Relaxed point defects in NaSn2Te3 (C2/m)

Each is one defect in a periodic cell, named by the atoms that it adds and removes. Nearby atoms may have rearranged, and its site needn't be the most stable one. Unless it was free, the lattice is the bulk crystal's, which may come from another functional.

One Te vacancy (Na8Sn16Te23), relaxed in r2SCAN+rVV10:
47
Lattice="-8.8381 -6.5409 -7.4103 2.5468 0 14.7864 -8.8381 6.5409 -7.4103" pbc="T T T"
Te -16.493 0.05 -12.915
Te -13.945 0.039 -9.352
Na -8.914 -4.361 -7.416
Na -12.667 -2.21 -7.431
Na -12.604 2.148 -7.403
Te -11.361 -0.007 -5.462
Te -7.65 2.148 -5.508
Sn -13.912 0.007 -3.754
Sn -6.381 4.346 -3.766
Sn -10.082 -2.146 -3.663
Sn -10.126 2.189 -3.687
Sn -6.346 -4.392 -3.586
Sn -6.356 -0.064 -3.638
Te -12.498 -2.195 -2.002
Te -5.143 2.049 -1.989
Te -8.849 4.386 -1.873
Te -8.885 -4.471 -1.775
Te -5.001 -2.162 -1.779
Te -8.945 0.06 -1.83
Te -12.682 2.154 -1.832
Na -7.603 -2.195 -0.035
Sn -11.368 0.045 0.015
Sn -3.777 -0.035 0.032
Na -7.58 2.19 0.028
Te -10.128 -2.152 1.841
Te -6.303 -4.396 1.852
Te -2.555 -2.159 1.878
Te -6.289 -0.058 1.882
Te -10.132 2.134 1.855
Te -2.537 2.144 1.866
Te -6.269 4.349 1.882
Sn -5.032 2.157 3.635
Sn -8.82 -4.356 3.652
Sn -5.056 -2.203 3.69
Sn -8.837 -0.018 3.655
Sn -1.277 -0.015 3.702
Sn -8.868 4.384 3.68
Te -7.609 -2.186 5.521
Te -3.797 -0.04 5.515
Te -7.488 2.107 5.584
Sn -6.345 0.053 7.261
Na -2.516 -2.197 7.404
Sn 1.219 -0.009 7.4
Na -2.585 2.159 7.44
Na -6.254 4.369 7.382
Te -1.243 -0.062 9.325
Te 1.248 -0.023 12.882
